Relaxed structures from a DFT study of an adlayer of CH3C on Pt(111)

They can include metastable forms and reference structures, such as a clean host or a free molecule. Learned potentials proposed many of the starting structures, and made any amorphous part.

A slab (C12H18Pt76), relaxed in rev-vdW-DF2 with the first 38 atoms held:
106
Lattice="12.1874 0 0 -6.0937 10.5546 0 0 0 22.5" pbc="T T F"
Pt 0 0 6
Pt 4.811 0.555 6
Pt 9.622 1.111 6
Pt 2.245 1.667 6
Pt 7.056 2.222 6
Pt -0.321 2.777 6
Pt 4.49 3.333 6
Pt 9.301 3.889 6
Pt 1.924 4.444 6
Pt 6.735 5 6
Pt -0.641 5.555 6
Pt 4.169 6.111 6
Pt -3.207 6.666 6
Pt 1.604 7.222 6
Pt 6.414 7.777 6
Pt -0.962 8.333 6
Pt 3.849 8.888 6
Pt -3.528 9.444 6
Pt 1.283 9.999 6
Pt 3.207 0.37 8.283
Pt 8.018 0.926 8.283
Pt 0.641 1.481 8.283
Pt 5.452 2.037 8.283
Pt 10.263 2.592 8.283
Pt 2.886 3.148 8.283
Pt 7.697 3.703 8.283
Pt 0.321 4.259 8.283
Pt 5.132 4.814 8.283
Pt -2.245 5.37 8.283
Pt 2.566 5.925 8.283
Pt 7.377 6.481 8.283
Pt 0 7.036 8.283
Pt 4.811 7.592 8.283
Pt -2.566 8.147 8.283
Pt 2.245 8.703 8.283
Pt -5.132 9.258 8.283
Pt -0.321 9.814 8.283
Pt 4.49 10.369 8.283
Pt 3.535 4.613 10.544
Pt 5.451 9.064 10.538
Pt 1.609 0.178 10.571
Pt 6.404 0.732 10.571
Pt 11.228 1.292 10.565
Pt 3.859 1.84 10.594
Pt 8.658 2.408 10.566
Pt 1.276 2.926 10.572
Pt 6.098 3.503 10.577
Pt -1.273 4.087 10.569
Pt 8.327 5.163 10.578
Pt 0.971 5.739 10.558
Pt 5.785 6.296 10.572
Pt -1.598 6.852 10.552
Pt 3.208 7.389 10.595
Pt -4.162 7.98 10.574
Pt 0.664 8.527 10.575
Pt -1.904 9.621 10.591
Pt 2.898 10.188 10.594
Pt 1.907 4.395 12.815
Pt -3.244 6.652 12.826
Pt 7.081 2.22 12.926
Pt -0.282 2.789 12.947
Pt 4.48 3.324 12.943
Pt -0.638 5.55 12.942
Pt 4.149 6.093 12.944
Pt -0.956 8.304 12.947
Pt 3.847 8.858 12.937
Pt 1.349 9.995 12.937
Pt 6.096 10.535 12.923
Pt 9.654 1.124 12.951
Pt 2.222 1.679 12.954
Pt 9.299 3.939 12.961
Pt 6.77 4.999 12.973
Pt 1.657 7.208 12.965
Pt 6.454 7.769 12.954
Pt -3.498 9.401 12.956
Pt 4.844 0.54 13.064
C 3.135 0.36 14.149
C 10.286 2.634 14.115
C 5.134 4.806 14.118
C 0.034 7.012 14.12
C 5.453 9.054 14.114
C 6.543 0.739 14.157
C 3.044 0.361 15.637
C 6.645 0.745 15.643
C 10.3 2.651 15.607
C 5.121 4.798 15.61
C 0.01 6.995 15.612
C 5.448 9.051 15.605
H 1.989 0.291 15.951
H 7.701 0.817 15.952
H 3.461 1.297 16.047
H 10.904 1.816 15.999
H 9.274 2.57 16.005
H -1.451 3.596 15.969
H 5.745 3.974 15.995
H 4.092 4.673 15.985
H 5.53 5.744 16.001
H 0.588 6.135 15.99
H -1.026 6.917 15.98
H 0.464 7.918 16.013
H 4.961 8.134 15.978
H 6.477 9.088 15.997
H 4.886 9.919 15.987
H 6.091 1.598 16.07
H -2.497 10.062 16.064
H 0.13 10.37 16.06

A slab (C16H24Pt76), relaxed in rev-vdW-DF2 with the first 38 atoms held:
116
Lattice="12.1874 0 0 -6.0937 10.5546 0 0 0 22.5" pbc="T T F"
Pt 0 0 6
Pt 4.811 0.555 6
Pt 9.622 1.111 6
Pt 2.245 1.667 6
Pt 7.056 2.222 6
Pt -0.321 2.777 6
Pt 4.49 3.333 6
Pt 9.301 3.889 6
Pt 1.924 4.444 6
Pt 6.735 5 6
Pt -0.641 5.555 6
Pt 4.169 6.111 6
Pt -3.207 6.666 6
Pt 1.604 7.222 6
Pt 6.414 7.777 6
Pt -0.962 8.333 6
Pt 3.849 8.888 6
Pt -3.528 9.444 6
Pt 1.283 9.999 6
Pt 3.207 0.37 8.283
Pt 8.018 0.926 8.283
Pt 0.641 1.481 8.283
Pt 5.452 2.037 8.283
Pt 10.263 2.592 8.283
Pt 2.886 3.148 8.283
Pt 7.697 3.703 8.283
Pt 0.321 4.259 8.283
Pt 5.132 4.814 8.283
Pt -2.245 5.37 8.283
Pt 2.566 5.925 8.283
Pt 7.377 6.481 8.283
Pt 0 7.036 8.283
Pt 4.811 7.592 8.283
Pt -2.566 8.147 8.283
Pt 2.245 8.703 8.283
Pt -5.132 9.258 8.283
Pt -0.321 9.814 8.283
Pt 4.49 10.369 8.283
Pt -1.604 6.842 10.52
Pt 1.603 0.197 10.552
Pt 6.411 0.703 10.565
Pt 11.22 1.286 10.608
Pt 3.839 1.843 10.565
Pt 8.644 2.376 10.579
Pt 1.266 2.971 10.597
Pt 6.094 3.517 10.554
Pt -1.283 4.047 10.581
Pt 3.532 4.617 10.611
Pt 8.343 5.156 10.58
Pt 0.966 5.712 10.576
Pt 5.768 6.301 10.592
Pt 3.225 7.384 10.574
Pt -4.175 7.951 10.58
Pt 0.651 8.485 10.589
Pt 5.456 9.058 10.583
Pt -1.933 9.626 10.596
Pt 2.899 10.184 10.56
Pt 2.255 1.65 12.923
Pt 7.045 2.198 12.922
Pt 4.506 3.302 12.929
Pt 9.262 3.853 12.915
Pt 6.783 4.978 12.904
Pt -0.659 5.553 12.907
Pt -3.191 6.633 12.909
Pt 1.596 7.188 12.918
Pt -0.969 8.334 12.936
Pt 3.843 8.853 12.903
Pt -3.498 9.468 12.937
Pt 1.252 9.924 12.933
Pt 6.091 10.549 12.91
Pt 4.805 0.498 12.969
Pt 1.923 4.409 13.029
Pt 9.574 1.051 13.053
Pt -0.336 2.759 13.055
Pt 4.218 6.079 13.056
Pt 6.447 7.766 13.053
C 5.455 1.992 14.121
C -1.607 6.85 14.112
C -5.082 9.339 14.148
C 10.175 2.62 14.188
C 1.325 2.866 14.203
C 2.542 5.961 14.182
C 5.888 6.191 14.203
C 2.826 10.038 14.157
C 5.493 1.985 15.613
C -1.633 6.861 15.603
C -5.04 9.421 15.637
C 2.777 9.946 15.644
C 10.084 2.708 15.673
C 1.387 2.792 15.688
C 2.486 6.033 15.669
C 5.988 6.095 15.685
H 6.066 1.114 15.974
H 0.951 1.845 16.045
H 4.473 1.911 16.026
H 9.03 2.66 15.995
H 2.43 2.851 16.039
H 5.968 2.903 15.999
H -1.678 3.662 16.03
H 5.562 5.141 16.037
H -2.089 5.935 15.992
H 1.444 5.973 16.025
H 7.045 6.138 15.999
H -0.61 6.953 16.006
H 2.922 6.98 16.026
H -2.219 7.723 15.964
H 2.263 9.022 15.953
H -4.536 10.347 15.955
H 8.316 0.248 16.064
H 0.82 3.622 16.143
H 3.055 5.205 16.123
H -4.48 8.568 16.056
H 6.129 9.406 16.062
H 3.795 9.95 16.072
H 10.636 1.883 16.155
H 5.442 6.92 16.173

A slab (C16H24Pt76), relaxed in rev-vdW-DF2 with the first 38 atoms held:
116
Lattice="12.1874 0 0 -6.0937 10.5546 0 0 0 22.5" pbc="T T F"
Pt 0 0 6
Pt 4.811 0.555 6
Pt 9.622 1.111 6
Pt 2.245 1.667 6
Pt 7.056 2.222 6
Pt -0.321 2.777 6
Pt 4.49 3.333 6
Pt 9.301 3.889 6
Pt 1.924 4.444 6
Pt 6.735 5 6
Pt -0.641 5.555 6
Pt 4.169 6.111 6
Pt -3.207 6.666 6
Pt 1.604 7.222 6
Pt 6.414 7.777 6
Pt -0.962 8.333 6
Pt 3.849 8.888 6
Pt -3.528 9.444 6
Pt 1.283 9.999 6
Pt 3.207 0.37 8.283
Pt 8.018 0.926 8.283
Pt 0.641 1.481 8.283
Pt 5.452 2.037 8.283
Pt 10.263 2.592 8.283
Pt 2.886 3.148 8.283
Pt 7.697 3.703 8.283
Pt 0.321 4.259 8.283
Pt 5.132 4.814 8.283
Pt -2.245 5.37 8.283
Pt 2.566 5.925 8.283
Pt 7.377 6.481 8.283
Pt 0 7.036 8.283
Pt 4.811 7.592 8.283
Pt -2.566 8.147 8.283
Pt 2.245 8.703 8.283
Pt -5.132 9.258 8.283
Pt -0.321 9.814 8.283
Pt 4.49 10.369 8.283
Pt 5.453 9.077 10.526
Pt 1.606 0.19 10.587
Pt 6.409 0.738 10.557
Pt 11.205 1.313 10.631
Pt 3.854 1.855 10.582
Pt 8.672 2.419 10.584
Pt 1.275 2.928 10.586
Pt 6.116 3.51 10.591
Pt -1.277 4.071 10.61
Pt 3.529 4.616 10.552
Pt 8.335 5.162 10.591
Pt 0.98 5.726 10.558
Pt 5.788 6.286 10.579
Pt -1.603 6.838 10.552
Pt 3.219 7.396 10.599
Pt -4.158 7.973 10.577
Pt 0.674 8.52 10.555
Pt -1.901 9.608 10.557
Pt 2.91 10.207 10.598
Pt 4.849 0.517 12.91
Pt 7.039 2.2 12.941
Pt 4.519 3.303 12.918
Pt 1.964 4.443 12.9
Pt -0.605 5.561 12.931
Pt 4.159 6.108 12.945
Pt -3.209 6.706 12.885
Pt 6.445 7.798 12.915
Pt -0.939 8.312 12.928
Pt -3.484 9.403 12.937
Pt 1.289 9.939 12.881
Pt 6.074 10.54 12.914
Pt 2.29 1.637 13.044
Pt -0.249 2.781 13.01
Pt 6.743 5.003 13.048
Pt 1.665 7.21 12.954
Pt 3.852 8.852 12.95
Pt 9.601 1.118 13.108
Pt 9.331 3.956 13.057
C 7.858 0.832 14.145
C 0.048 7.044 14.118
C 5.466 9.054 14.118
C 3.302 0.268 14.152
C 10.336 2.646 14.229
C 1.388 3.036 14.189
C 5.054 4.792 14.15
C 8.374 5.338 14.2
C 3.394 0.178 15.638
C 7.629 0.723 15.619
C 4.964 4.784 15.639
C 0.039 7.082 15.61
C 5.476 9.05 15.61
C 10.389 2.687 15.716
C 1.478 3.116 15.672
C 8.398 5.494 15.68
H 6.635 0.282 15.798
H -2.104 9.85 15.924
H 2.533 3.177 15.982
H 3.91 4.785 15.958
H -2.753 5.606 16.04
H 0.639 6.254 16.022
H 7.831 6.394 15.973
H -0.991 7.005 15.997
H 0.476 8.03 15.966
H 5.026 8.118 15.992
H 6.51 9.126 15.988
H 4.892 9.9 16
H 2.39 0.078 16.086
H 8.389 0.075 16.088
H 3.874 1.079 16.056
H 7.649 1.709 16.112
H 10.933 1.813 16.114
H 1.036 2.222 16.142
H -1.283 3.6 16.055
H 5.462 3.891 16.058
H 0.953 4.008 16.052
H 5.446 5.682 16.06
H 9.382 2.69 16.155
H 7.95 4.619 16.18

A slab (C16H24Pt76), relaxed in rev-vdW-DF2 with the first 38 atoms held:
116
Lattice="12.1874 0 0 -6.0937 10.5546 0 0 0 22.5" pbc="T T F"
Pt 0 0 6
Pt 4.811 0.555 6
Pt 9.622 1.111 6
Pt 2.245 1.667 6
Pt 7.056 2.222 6
Pt -0.321 2.777 6
Pt 4.49 3.333 6
Pt 9.301 3.889 6
Pt 1.924 4.444 6
Pt 6.735 5 6
Pt -0.641 5.555 6
Pt 4.169 6.111 6
Pt -3.207 6.666 6
Pt 1.604 7.222 6
Pt 6.414 7.777 6
Pt -0.962 8.333 6
Pt 3.849 8.888 6
Pt -3.528 9.444 6
Pt 1.283 9.999 6
Pt 3.207 0.37 8.283
Pt 8.018 0.926 8.283
Pt 0.641 1.481 8.283
Pt 5.452 2.037 8.283
Pt 10.263 2.592 8.283
Pt 2.886 3.148 8.283
Pt 7.697 3.703 8.283
Pt 0.321 4.259 8.283
Pt 5.132 4.814 8.283
Pt -2.245 5.37 8.283
Pt 2.566 5.925 8.283
Pt 7.377 6.481 8.283
Pt 0 7.036 8.283
Pt 4.811 7.592 8.283
Pt -2.566 8.147 8.283
Pt 2.245 8.703 8.283
Pt -5.132 9.258 8.283
Pt -0.321 9.814 8.283
Pt 4.49 10.369 8.283
Pt 8.657 2.379 10.55
Pt 1.63 0.206 10.582
Pt 6.41 0.726 10.602
Pt 11.238 1.264 10.57
Pt 3.849 1.827 10.599
Pt 1.305 2.965 10.583
Pt 6.08 3.516 10.555
Pt -1.303 4.053 10.566
Pt 3.519 4.622 10.591
Pt 8.33 5.184 10.563
Pt 0.958 5.722 10.572
Pt 5.773 6.289 10.607
Pt -1.594 6.863 10.551
Pt 3.22 7.403 10.557
Pt -4.162 7.954 10.566
Pt 0.641 8.508 10.607
Pt 5.46 9.058 10.562
Pt -1.916 9.624 10.609
Pt 2.863 10.164 10.557
Pt -0.379 2.742 12.849
Pt 9.672 1.08 12.903
Pt 7.06 2.208 12.918
Pt 4.489 3.339 12.903
Pt 9.285 3.827 12.934
Pt -0.689 5.486 12.901
Pt -3.22 6.627 12.912
Pt 1.626 7.205 12.903
Pt 3.896 8.873 12.923
Pt -3.513 9.447 12.931
Pt -6.051 10.541 12.942
Pt 4.823 0.534 13.013
Pt 6.71 5.013 12.965
Pt 4.218 6.114 12.952
Pt 6.422 7.727 12.97
Pt -0.963 8.257 13.022
Pt 1.343 9.979 13.039
Pt 1.868 4.455 13.091
Pt 2.233 1.719 13.16
C 7.679 3.7 14.118
C -1.65 6.713 14.147
C -5.108 9.215 14.124
C 3.974 1.915 14.203
C 1.032 2.987 14.218
C 2.63 6.004 14.158
C -0.296 9.756 14.203
C 3.022 10.188 14.155
C 7.692 3.697 15.61
C 2.666 6.116 15.645
C -1.683 6.578 15.63
C -5.077 9.23 15.616
C 3.156 10.237 15.638
C 4.1 2.047 15.682
C 0.756 3.003 15.684
C -0.286 9.719 15.692
H -0.006 3.769 15.906
H -2.071 5.585 15.911
H 3.118 7.077 15.942
H 4.209 10.401 15.918
H 8.65 0.512 16.05
H 0.359 2.023 16.001
H 5.16 2.005 15.977
H 8.333 2.886 15.997
H 3.694 3.012 16.023
H 6.671 3.568 16.005
H 8.076 4.659 15.989
H -4.44 8.412 15.991
H 0.31 8.862 16.049
H 6.097 9.082 16.025
H -4.679 10.19 15.989
H 6.254 0.083 16.107
H 3.282 5.309 16.078
H 1.651 6.05 16.075
H -0.67 6.687 16.052
H -2.33 7.35 16.083
H 2.807 9.297 16.099
H -1.31 9.62 16.09
H 3.562 1.235 16.202
H 1.655 3.226 16.278

A slab (C16H24Pt76), relaxed in rev-vdW-DF2 with the first 38 atoms held:
116
Lattice="12.1874 0 0 -6.0937 10.5546 0 0 0 22.5" pbc="T T F"
Pt 0 0 6
Pt 4.811 0.555 6
Pt 9.622 1.111 6
Pt 2.245 1.667 6
Pt 7.056 2.222 6
Pt -0.321 2.777 6
Pt 4.49 3.333 6
Pt 9.301 3.889 6
Pt 1.924 4.444 6
Pt 6.735 5 6
Pt -0.641 5.555 6
Pt 4.169 6.111 6
Pt -3.207 6.666 6
Pt 1.604 7.222 6
Pt 6.414 7.777 6
Pt -0.962 8.333 6
Pt 3.849 8.888 6
Pt -3.528 9.444 6
Pt 1.283 9.999 6
Pt 3.207 0.37 8.283
Pt 8.018 0.926 8.283
Pt 0.641 1.481 8.283
Pt 5.452 2.037 8.283
Pt 10.263 2.592 8.283
Pt 2.886 3.148 8.283
Pt 7.697 3.703 8.283
Pt 0.321 4.259 8.283
Pt 5.132 4.814 8.283
Pt -2.245 5.37 8.283
Pt 2.566 5.925 8.283
Pt 7.377 6.481 8.283
Pt 0 7.036 8.283
Pt 4.811 7.592 8.283
Pt -2.566 8.147 8.283
Pt 2.245 8.703 8.283
Pt -5.132 9.258 8.283
Pt -0.321 9.814 8.283
Pt 4.49 10.369 8.283
Pt 6.433 0.757 10.548
Pt 1.293 2.933 10.549
Pt 1.585 0.162 10.557
Pt 11.23 1.281 10.605
Pt 3.858 1.821 10.568
Pt 8.686 2.394 10.557
Pt 6.113 3.533 10.566
Pt -1.278 4.082 10.577
Pt 3.501 4.63 10.567
Pt 8.348 5.202 10.581
Pt 0.94 5.733 10.581
Pt 5.746 6.293 10.552
Pt 3.206 7.426 10.559
Pt -4.163 7.948 10.578
Pt 0.632 8.509 10.576
Pt 5.444 9.069 10.607
Pt -1.909 9.606 10.58
Pt 2.897 10.186 10.606
Pt -1.603 6.849 10.654
Pt 4.494 3.324 12.831
Pt 4.868 0.611 12.943
Pt 2.334 1.642 12.944
Pt 7.032 2.29 12.946
Pt -0.288 2.731 12.9
Pt 9.282 3.903 12.879
Pt 1.96 4.358 12.943
Pt 6.651 4.995 12.947
Pt 1.591 7.18 12.88
Pt 6.371 7.762 12.904
Pt -3.491 9.433 12.881
Pt 1.306 10.028 12.895
Pt 9.615 1.147 13.043
Pt 4.115 6.035 12.954
Pt 3.816 8.841 13.045
Pt -6.04 10.53 13.039
Pt -0.641 5.519 13.071
Pt -3.228 6.664 13.065
Pt -0.939 8.335 13.069
C 1.741 0.164 14.149
C 8.609 2.513 14.152
C 0.382 4.143 14.153
C 7.259 6.468 14.152
C 3.131 7.291 14.155
C -0.251 9.904 14.151
C 4.498 10.356 14.205
C -1.605 6.843 14.259
C 1.878 0.155 15.633
C 8.55 2.634 15.636
C 0.457 4.022 15.637
C 7.117 6.466 15.637
C 3.056 7.181 15.639
C -0.182 10.028 15.636
C -1.607 6.841 15.748
C 4.5 10.357 15.695
H 2.923 0.355 15.92
H 6.266 0.478 15.92
H 1.159 3.221 15.921
H 7.85 3.435 15.925
H 2.704 6.177 15.929
H 6.071 6.264 15.921
H 9.547 2.863 16.05
H -4.521 9.734 16.049
H 10.999 0.752 16.084
H 1.242 0.934 16.088
H 8.2 1.692 16.09
H -0.535 3.792 16.063
H 0.81 4.964 16.09
H 7.751 5.686 16.092
H -2.008 5.89 16.136
H -0.583 6.969 16.137
H 4.048 7.341 16.094
H 7.419 7.439 16.062
H -2.229 7.665 16.137
H 2.364 7.935 16.053
H 0.505 9.276 16.061
H 5.121 9.532 16.084
H -1.176 9.874 16.089
H 3.476 10.233 16.087

A slab (C20H30Pt76), relaxed in rev-vdW-DF2 with the first 38 atoms held:
126
Lattice="12.1874 0 0 -6.0937 10.5546 0 0 0 22.5" pbc="T T F"
Pt 0 0 6
Pt 4.811 0.555 6
Pt 9.622 1.111 6
Pt 2.245 1.667 6
Pt 7.056 2.222 6
Pt -0.321 2.777 6
Pt 4.49 3.333 6
Pt 9.301 3.889 6
Pt 1.924 4.444 6
Pt 6.735 5 6
Pt -0.641 5.555 6
Pt 4.169 6.111 6
Pt -3.207 6.666 6
Pt 1.604 7.222 6
Pt 6.414 7.777 6
Pt -0.962 8.333 6
Pt 3.849 8.888 6
Pt -3.528 9.444 6
Pt 1.283 9.999 6
Pt 3.207 0.37 8.283
Pt 8.018 0.926 8.283
Pt 0.641 1.481 8.283
Pt 5.452 2.037 8.283
Pt 10.263 2.592 8.283
Pt 2.886 3.148 8.283
Pt 7.697 3.703 8.283
Pt 0.321 4.259 8.283
Pt 5.132 4.814 8.283
Pt -2.245 5.37 8.283
Pt 2.566 5.925 8.283
Pt 7.377 6.481 8.283
Pt 0 7.036 8.283
Pt 4.811 7.592 8.283
Pt -2.566 8.147 8.283
Pt 2.245 8.703 8.283
Pt -5.132 9.258 8.283
Pt -0.321 9.814 8.283
Pt 4.49 10.369 8.283
Pt -1.602 6.857 10.54
Pt 1.636 0.226 10.566
Pt 6.423 0.728 10.588
Pt 11.241 1.288 10.595
Pt 3.856 1.837 10.576
Pt 8.674 2.383 10.561
Pt 1.283 2.972 10.613
Pt 6.095 3.534 10.555
Pt -1.307 4.043 10.609
Pt 3.519 4.643 10.59
Pt 8.334 5.145 10.61
Pt 0.94 5.721 10.56
Pt 5.777 6.302 10.631
Pt 3.221 7.403 10.555
Pt -4.168 7.951 10.569
Pt 0.639 8.516 10.586
Pt 5.477 9.071 10.563
Pt -1.912 9.626 10.597
Pt 2.882 10.191 10.574
Pt 0.074 0.038 12.9
Pt 7.067 2.174 12.874
Pt 4.511 3.339 12.855
Pt -0.703 5.504 12.905
Pt -3.235 6.618 12.874
Pt 1.56 7.214 12.853
Pt 3.894 8.86 12.857
Pt -3.487 9.484 12.896
Pt 4.863 0.523 12.994
Pt 9.66 1.025 13.006
Pt -0.292 2.759 12.991
Pt 1.888 4.472 13.01
Pt 6.678 5.027 13.019
Pt 4.153 6.143 13.05
Pt 6.454 7.816 13.038
Pt -1.012 8.246 13.023
Pt 1.328 9.93 13.031
Pt 2.322 1.721 13.139
Pt 9.258 3.826 13.088
C -5.043 9.36 14.146
C 4.06 1.92 14.191
C 10.314 2.502 14.215
C 7.538 3.627 14.171
C 2.482 6.027 14.174
C 5.762 6.361 14.247
C -1.701 6.714 14.152
C -0.305 9.721 14.202
C 2.98 10.036 14.186
C 1.242 3.021 14.262
C -1.804 6.578 15.633
C -4.951 9.504 15.628
C 4.247 2.025 15.667
C 10.358 2.425 15.7
C 1.2 3.101 15.746
C 7.366 3.532 15.651
C 2.382 6.142 15.655
C 5.768 6.423 15.735
C -0.315 9.661 15.691
C 3.069 9.929 15.666
H 5.289 1.797 15.927
H 6.329 3.775 15.917
H -2.268 5.611 15.889
H -4.481 10.468 15.883
H 11.109 1.687 16.023
H 7.567 2.514 16.023
H 4.034 3.043 16.028
H 1.333 6.072 15.987
H 2.793 7.104 15.996
H 0.221 8.762 16.037
H 2.654 8.969 16.011
H 4.117 9.999 16.003
H 9.395 2.111 16.117
H -1.576 3.401 16.148
H 0.457 3.845 16.072
H 6.8 6.473 16.122
H -0.809 6.625 16.108
H 5.226 7.32 16.078
H -2.424 7.385 16.059
H -4.34 8.695 16.065
H 6.238 9.468 16.099
H -1.348 9.616 16.077
H 0.182 10.539 16.136
H 8.589 0.175 16.16
H 3.596 1.317 16.208
H 0.94 2.127 16.191
H 2.17 3.404 16.157
H 8.027 4.236 16.184
H 2.956 5.347 16.16
H 5.274 5.542 16.178

A slab (C20H30Pt76), relaxed in rev-vdW-DF2 with the first 38 atoms held:
126
Lattice="12.1874 0 0 -6.0937 10.5546 0 0 0 22.5" pbc="T T F"
Pt 0 0 6
Pt 4.811 0.555 6
Pt 9.622 1.111 6
Pt 2.245 1.667 6
Pt 7.056 2.222 6
Pt -0.321 2.777 6
Pt 4.49 3.333 6
Pt 9.301 3.889 6
Pt 1.924 4.444 6
Pt 6.735 5 6
Pt -0.641 5.555 6
Pt 4.169 6.111 6
Pt -3.207 6.666 6
Pt 1.604 7.222 6
Pt 6.414 7.777 6
Pt -0.962 8.333 6
Pt 3.849 8.888 6
Pt -3.528 9.444 6
Pt 1.283 9.999 6
Pt 3.207 0.37 8.283
Pt 8.018 0.926 8.283
Pt 0.641 1.481 8.283
Pt 5.452 2.037 8.283
Pt 10.263 2.592 8.283
Pt 2.886 3.148 8.283
Pt 7.697 3.703 8.283
Pt 0.321 4.259 8.283
Pt 5.132 4.814 8.283
Pt -2.245 5.37 8.283
Pt 2.566 5.925 8.283
Pt 7.377 6.481 8.283
Pt 0 7.036 8.283
Pt 4.811 7.592 8.283
Pt -2.566 8.147 8.283
Pt 2.245 8.703 8.283
Pt -5.132 9.258 8.283
Pt -0.321 9.814 8.283
Pt 4.49 10.369 8.283
Pt 1.627 0.19 10.534
Pt -1.597 6.852 10.536
Pt 6.43 0.746 10.626
Pt 11.221 1.278 10.595
Pt 3.879 1.826 10.57
Pt 8.638 2.376 10.619
Pt 1.278 2.972 10.567
Pt 6.113 3.524 10.562
Pt -1.311 4.026 10.602
Pt 3.537 4.633 10.579
Pt 8.339 5.133 10.614
Pt 0.952 5.719 10.56
Pt 5.779 6.289 10.63
Pt 3.219 7.399 10.556
Pt -4.168 7.93 10.569
Pt 0.643 8.522 10.59
Pt 5.462 9.057 10.56
Pt -1.898 9.629 10.608
Pt 2.867 10.197 10.584
Pt 4.487 3.374 12.843
Pt 0.046 0.005 12.893
Pt 2.309 1.649 12.867
Pt -0.655 5.469 12.883
Pt -3.21 6.586 12.888
Pt 1.562 7.213 12.859
Pt 3.858 8.873 12.864
Pt -3.495 9.429 12.878
Pt 9.644 1.032 13.031
Pt -0.223 2.729 12.988
Pt 1.941 4.437 12.996
Pt 6.714 5.06 13.042
Pt 4.155 6.159 13.04
Pt 6.44 7.813 13.029
Pt -1.01 8.204 12.997
Pt 4.779 0.479 13.063
Pt 7.003 2.21 13.112
Pt 9.331 3.795 13.059
Pt 1.285 9.952 13.06
C -1.651 6.664 14.142
C -5.038 9.353 14.14
C 5.238 2.095 14.164
C 10.399 2.483 14.214
C 1.42 2.878 14.17
C 7.688 3.776 14.238
C 2.479 6.001 14.164
C -0.349 9.66 14.214
C 2.954 10.04 14.202
C 5.742 6.372 14.255
C 5.012 2.201 15.64
C 2.355 6.069 15.646
C -1.702 6.532 15.624
C -4.92 9.47 15.621
C 10.528 2.404 15.696
C 1.522 2.838 15.653
C 7.679 3.84 15.728
C 5.707 6.469 15.74
C -0.35 9.579 15.702
C 3.044 9.933 15.683
H 4.146 1.583 15.925
H 4.803 3.243 15.934
H -2.041 5.521 15.9
H -4.368 10.387 15.884
H -0.896 1.656 15.959
H 1.242 1.849 16.048
H 2.551 3.053 15.97
H 1.302 5.943 15.951
H 2.713 7.038 16.027
H 5.135 7.362 16.042
H -4.364 8.612 16.037
H 0.178 8.668 16.029
H 2.62 8.977 16.028
H 4.093 9.994 16.017
H -1.352 3.374 16.123
H 0.862 3.592 16.113
H 6.694 4.135 16.106
H 8.409 4.581 16.092
H 2.948 5.278 16.135
H -0.707 6.689 16.072
H -2.397 7.268 16.065
H -1.38 9.544 16.096
H 6.277 9.506 16.109
H 8.571 0.189 16.175
H 5.879 1.855 16.223
H 9.593 2.1 16.183
H 7.921 2.869 16.183
H 5.214 5.591 16.19
H 6.723 6.551 16.159
H 0.165 10.438 16.155

A slab (C20H30Pt76), relaxed in rev-vdW-DF2 with the first 38 atoms held:
126
Lattice="12.1874 0 0 -6.0937 10.5546 0 0 0 22.5" pbc="T T F"
Pt 0 0 6
Pt 4.811 0.555 6
Pt 9.622 1.111 6
Pt 2.245 1.667 6
Pt 7.056 2.222 6
Pt -0.321 2.777 6
Pt 4.49 3.333 6
Pt 9.301 3.889 6
Pt 1.924 4.444 6
Pt 6.735 5 6
Pt -0.641 5.555 6
Pt 4.169 6.111 6
Pt -3.207 6.666 6
Pt 1.604 7.222 6
Pt 6.414 7.777 6
Pt -0.962 8.333 6
Pt 3.849 8.888 6
Pt -3.528 9.444 6
Pt 1.283 9.999 6
Pt 3.207 0.37 8.283
Pt 8.018 0.926 8.283
Pt 0.641 1.481 8.283
Pt 5.452 2.037 8.283
Pt 10.263 2.592 8.283
Pt 2.886 3.148 8.283
Pt 7.697 3.703 8.283
Pt 0.321 4.259 8.283
Pt 5.132 4.814 8.283
Pt -2.245 5.37 8.283
Pt 2.566 5.925 8.283
Pt 7.377 6.481 8.283
Pt 0 7.036 8.283
Pt 4.811 7.592 8.283
Pt -2.566 8.147 8.283
Pt 2.245 8.703 8.283
Pt -5.132 9.258 8.283
Pt -0.321 9.814 8.283
Pt 4.49 10.369 8.283
Pt 1.583 0.164 10.534
Pt 6.113 3.531 10.534
Pt 6.404 0.703 10.607
Pt 11.207 1.304 10.609
Pt 3.867 1.811 10.572
Pt 8.651 2.382 10.557
Pt 1.261 2.937 10.563
Pt -1.26 4.08 10.558
Pt 3.539 4.608 10.552
Pt 8.36 5.192 10.586
Pt 0.973 5.741 10.566
Pt 5.811 6.307 10.584
Pt -1.583 6.834 10.634
Pt 3.234 7.438 10.56
Pt -4.14 7.956 10.61
Pt 0.657 8.507 10.606
Pt 5.44 9.052 10.605
Pt -1.907 9.593 10.566
Pt 2.895 10.174 10.641
Pt 2.212 1.678 12.833
Pt 9.314 3.888 12.83
Pt 4.215 6.067 12.836
Pt 7.027 2.175 12.888
Pt 4.488 3.273 12.895
Pt 2.021 4.386 12.851
Pt 1.704 7.172 12.892
Pt -3.531 9.437 12.94
Pt 6.07 10.546 12.859
Pt 9.588 1.076 12.991
Pt 6.728 4.924 13.01
Pt -3.153 6.629 13.042
Pt 6.461 7.771 13.005
Pt -0.921 8.251 13.018
Pt 1.317 9.955 13.007
Pt 4.778 0.509 13.06
Pt -0.298 2.727 13.119
Pt -0.536 5.509 13.059
Pt 3.898 8.837 13.557
C 3.039 0.432 14.127
C 10.142 2.635 14.145
C 6.04 3.393 14.142
C 0.558 4.214 14.193
C 7.389 6.409 14.201
C 3.209 7.088 14.241
C -0.284 9.746 14.213
C -1.56 6.769 14.259
C 5.731 9.173 14.288
C 2.798 10.292 14.36
C 2.836 0.63 15.597
C 9.94 2.834 15.608
C 5.943 3.276 15.625
C 0.803 4.2 15.666
C 7.348 6.347 15.689
C -1.546 6.749 15.746
C 3.181 6.714 15.686
C 6.05 9.361 15.733
C -0.313 9.727 15.7
H 1.801 0.958 15.781
H 3.072 5.627 15.811
C 2.701 10.469 15.835
H 5.549 2.285 15.9
H 8.893 2.63 15.876
H 1.671 3.558 15.89
H -2.036 3.878 15.883
H -5.057 9.277 15.912
H 3.512 1.418 15.971
H 5.262 4.044 16.03
H 1.018 5.213 16.035
H 6.311 6.248 16.049
H 6.058 0.15 16.123
H 8.092 0.713 16.117
H 6.928 3.404 16.104
H 7.918 5.476 16.052
H -1.94 5.794 16.127
H -0.522 6.873 16.134
H 7.786 7.249 16.144
H 0.381 8.969 16.096
H -1.316 9.478 16.067
H 5.734 10.364 16.064
H 10.588 2.179 16.215
H -0.055 3.814 16.233
H 4.121 7.021 16.177
H 2.35 7.216 16.215
H -2.174 7.554 16.161
H -3.081 10.27 16.185
H 9.78 0.164 16.255
H 2.375 9.534 16.317
H 5.534 8.616 16.364
